Relaxed surfaces of Cr9S14 (P6/m)

Miller indices refer to the conventional cell with roughly a = 13.7 Å, c = 3.4 Å. A slab's termination, or an adsorbate's site, needn't be the most stable one. Unless it was free, the lattice is the bulk crystal's, which may come from another functional.

A (22-41) slab (45 Cr and 70 S atoms, net moment 40 μB), relaxed in r2SCAN:
115
Lattice="15.2706 0 0 -2.9591 14.9812 0 0 0 28.041" pbc="T T F"
Cr 0.874 5.208 7.522
S 2.851 12.214 7.549
S 2.996 5.706 7.661
S 0.64 3.223 8.412
S 1.608 9.056 8.444
S 12.611 2.315 8.932
Cr 3.12 13.88 8.882
S 6.136 1.225 9.066
S 9.29 1.716 9.074
S -0.114 6.421 9.109
Cr 2.894 3.779 9.227
S 8.814 5.112 9.179
S 12.079 5.513 9.166
Cr 7.586 3.196 9.263
Cr 10.7 3.594 9.31
Cr 13.827 4.073 9.33
Cr 1.618 11.242 9.329
S 5.228 4.233 9.637
Cr 2.457 7.02 9.563
Cr -0.016 8.683 10.023
S 4.603 7.588 10.119
S 1.367 13.486 10.109
S 4.883 13.479 10.135
S 3.027 1.834 10.388
S -0.268 10.817 10.725
Cr 7.88 0.711 10.832
Cr 5.1 2.361 11.034
S 2.351 5.104 10.987
S 3.169 10.837 10.967
S 14.16 4.11 11.539
Cr 9.036 5.211 11.513
Cr 4.613 5.609 11.53
S 7.632 3.074 11.562
S 10.833 3.675 11.579
Cr 12.242 5.598 11.55
Cr 0.186 6.022 11.641
S 10.347 7.099 11.601
S 13.669 7.548 11.62
S 1.578 8.105 11.579
Cr 3.068 13.08 11.716
Cr 4.017 8.784 12.016
S 6.845 6.18 12.132
S 6.027 0.393 12.29
Cr 1.339 10.532 12.431
S 9.471 0.39 12.48
S 6.139 9.445 12.598
S 4.637 3.653 12.941
Cr 9.433 2.555 13.238
S 1.245 12.687 13.21
S 3.924 6.91 13.421
S 4.721 12.703 13.375
Cr 6.749 4.323 13.561
S 12.362 5.589 13.934
S 0.417 5.994 13.947
Cr 10.57 7.105 13.896
Cr 7.635 0 14.02
S 9.189 4.998 13.998
Cr -1.48 7.491 14.02
Cr 6.156 7.491 14.02
S 3.123 9.983 14.043
Cr 1.742 7.876 14.145
S 11.894 8.987 14.094
S -0.051 9.392 14.107
Cr 5.563 10.658 14.48
S 8.388 8.071 14.62
S 7.59 2.279 14.666
S 11.067 2.294 14.831
Cr 2.878 12.426 14.803
S 7.674 11.328 15.1
S 6.173 5.536 15.443
Cr 10.973 4.449 15.61
S 2.84 14.591 15.561
S 6.284 14.588 15.751
S 5.467 8.801 15.909
Cr 8.294 6.197 16.025
Cr 9.243 1.901 16.325
S -1.357 7.433 16.421
S 1.965 7.882 16.44
Cr 12.125 8.959 16.4
S 10.733 6.876 16.462
Cr 0.069 9.383 16.491
Cr 7.698 9.372 16.511
Cr 3.275 9.77 16.528
S -1.849 10.871 16.502
S 1.478 11.306 16.462
S 4.68 11.907 16.479
Cr 7.212 12.62 17.007
S 9.142 4.144 17.074
S 9.961 9.877 17.054
Cr 4.431 14.27 17.209
S 12.579 4.164 17.316
S 9.285 13.147 17.653
S 7.429 1.503 17.906
S 10.944 1.495 17.932
S 7.709 7.393 17.922
Cr 12.328 6.299 18.018
S 7.084 10.748 18.404
Cr 9.854 7.961 18.478
Cr 10.694 3.74 18.712
Cr -1.516 10.909 18.711
Cr 1.612 11.387 18.731
Cr 9.418 11.202 18.814
Cr 4.725 11.786 18.778
S 12.425 8.56 18.932
S 0.232 9.468 18.875
S 3.498 9.869 18.862
S 3.021 13.265 18.967
S 6.176 13.756 18.975
S -0.299 12.666 19.109
Cr 9.192 1.102 19.159
S 10.704 5.925 19.597
S 11.672 11.758 19.629
S 9.315 9.275 20.38
S 9.46 2.767 20.492
Cr 11.437 9.773 20.519

A (11-21) slab (36 Cr and 56 S atoms, net moment 36 μB), relaxed in r2SCAN with the first 35 atoms held:
92
Lattice="14.053 0 0 -5.7562 12.8201 0 0 0 27.197" pbc="T T F"
S 2.148 11.476 11.484
S 9.459 1.612 11.733
S 10.467 5.13 11.894
Cr 8.53 6.449 11.865
S 4.199 4.174 12.091
Cr 3.046 9.278 12.172
S 6.158 7 12.284
Cr 0.152 10.645 12.387
Cr 7.45 0.654 12.693
S -0.394 5.787 12.669
Cr -2.455 7.064 12.693
S 9.538 8.342 12.717
Cr 8.992 3.484 12.999
S 2.986 7.128 13.102
Cr 6.098 4.85 13.215
S 4.945 9.954 13.295
Cr 0.614 7.68 13.521
S -1.323 8.999 13.493
S -0.316 12.516 13.653
S 6.995 2.653 13.902
S 8.297 5.582 14.232
Cr 4.995 7.719 14.232
S 1.694 9.855 14.232
S 2.995 12.784 14.562
S 10.306 2.921 14.81
Cr 9.377 7.758 14.943
S -2.739 6.438 14.971
S 5.046 5.483 15.168
Cr 3.893 10.587 15.249
S 7.005 8.309 15.361
Cr 0.998 11.954 15.465
S 0.452 7.095 15.747
Cr 8.297 1.963 15.771
Cr -1.608 8.373 15.771
S -3.668 9.651 15.794
S 2.882 6.684 7.101
S 6.755 3.065 8.207
S -0.007 7.269 8.269
S 3.63 3.148 8.393
S 1.286 10.068 8.358
Cr 3.437 5.217 8.461
S 8.521 0.213 8.606
S 9.704 3.724 8.749
Cr 7.826 4.942 9.007
Cr 2.121 7.871 9.123
S 5.399 5.798 9.245
S -1.324 4.461 9.522
Cr -0.524 9.206 9.475
S 8.726 6.972 9.594
Cr 10.672 5.596 9.699
Cr 0.925 11.967 9.65
Cr 8.197 1.991 9.761
Cr 5.371 3.533 10.099
S 2.127 5.693 10.148
S 4.074 8.624 10.208
Cr -0.385 6.203 10.331
S -2.208 7.62 10.385
S -1.151 11.163 10.527
S 6.179 1.279 10.733
S 7.46 4.246 11.181
Cr 4.162 6.424 11.204
S 0.88 8.504 11.186
Cr 9.82 4.774 16.035
Cr 6.928 6.139 16.243
S 3.895 8.461 16.221
S 5.864 11.239 16.361
Cr 1.488 8.958 16.537
S -0.466 10.313 16.57
S 6.285 1.013 16.734
S 7.82 3.952 16.988
S 9.178 6.897 17.278
S 2.547 11.203 17.293
Cr 5.929 9.078 17.437
S 9.594 1.301 17.724
S 11.167 4.154 17.869
Cr -3.826 9.149 18.004
S -1.874 7.795 18.131
Cr 4.602 11.911 18.08
S 5.87 6.803 18.235
Cr 7.526 0.471 18.564
S 7.971 9.504 18.725
Cr 9.081 3.387 18.82
Cr 10.68 6.107 18.836
S 1.289 8.371 18.807
Cr -0.661 9.805 18.793
Cr 7.871 7.257 19.113
S -2.768 10.704 19.164
S 4.691 10.04 19.401
Cr 2.362 10.24 19.352
S 0.563 11.586 19.811
S 7.509 2.161 20.001
S 8.912 5.403 20.144

A (21-31) slab (36 Cr and 56 S atoms, net moment 35.9 μB), relaxed in r2SCAN with the first 39 atoms held:
92
Lattice="14.053 0 0 -4.9093 14.46 0 0 0 26.2018" pbc="T T F"
Cr 5.251 3.244 10.876
Cr 8.145 1.863 10.956
Cr 4.148 6.263 11.26
Cr 1.694 13.493 11.26
Cr 3.046 9.282 11.643
Cr 0.152 10.663 11.563
S 7.45 4.175 11.714
Cr 8.53 6.453 11.946
S 6.148 1.243 12.015
S 6.158 7.08 12.238
S 10.467 5.169 12.254
S 9.538 8.483 12.375
S -0.316 12.762 12.402
Cr -2.455 7.23 12.624
S 4.945 10.182 12.597
S 4.199 4.278 12.651
S 9.459 1.698 12.846
S -0.394 5.977 12.873
S 2.986 7.38 13.01
S -1.323 9.291 12.993
S 2.995 13.217 13.232
Cr 0.614 8.007 13.301
S 1.694 10.285 13.533
Cr 6.098 5.178 13.605
Cr 8.992 3.796 13.685
Cr 7.45 0.967 13.988
Cr 4.995 8.197 13.988
Cr 0.998 12.597 14.291
S 8.297 6.109 14.443
Cr 3.893 11.216 14.372
S 6.995 3.177 14.744
Cr 9.377 8.386 14.675
S 11.314 7.103 14.983
S 7.005 9.014 14.966
S 5.44 0.235 15.13
S 10.385 10.417 15.104
S 5.791 12.115 15.326
S 5.046 6.212 15.379
Cr -1.608 9.164 15.352
S 2.826 5.677 7.213
S 2.33 12.714 7.169
S 1.318 9.358 7.742
S -0.021 6.579 8.227
Cr 2.13 14.416 8.506
Cr 0.912 11.534 8.632
Cr 3.362 4.535 8.863
Cr 2.114 7.322 8.93
S 6.665 2.313 8.983
Cr -0.494 8.738 8.983
S 3.486 2.507 9.323
Cr 7.79 4.379 9.414
S 0.253 13.715 9.398
S 9.684 3.166 9.493
S 5.352 5.216 9.494
S 8.688 6.473 9.603
S -1.145 10.838 9.645
S 4.085 8.223 9.86
S -1.323 4.076 10.034
Cr 10.683 5.199 10.008
S 3.673 14.218 10.095
S -2.228 7.342 10.238
S 2.091 5.404 10.405
Cr -0.397 5.971 10.49
S 2.183 11.291 10.515
S 0.87 8.334 10.819
S 10.276 3.639 15.64
S 0.432 7.875 15.593
S -0.463 11.227 15.683
S 3.885 9.331 15.767
S 8.749 0.71 16.034
Cr 1.464 9.873 15.952
S 2.52 12.226 16.235
Cr 9.675 5.732 16.276
Cr 6.951 7.056 16.313
Cr 8.183 2.977 16.674
Cr 5.89 10.226 16.781
Cr 4.543 13.107 16.888
Cr 6.673 0.083 17.03
S 9.291 7.943 17.237
Cr 10.32 10.358 17.353
S 7.849 5.113 17.533
S -1.833 9.136 17.737
S 8.005 10.987 17.869
Cr -0.695 11.174 17.956
S 6.621 2.008 18.093
S 5.906 8.173 18.118
S -2.753 12.192 18.114
S 1.274 9.769 18.289
Cr 2.318 11.701 18.441
S 4.647 11.532 18.555
S 0.605 13.161 18.624
Cr 7.887 8.953 18.652
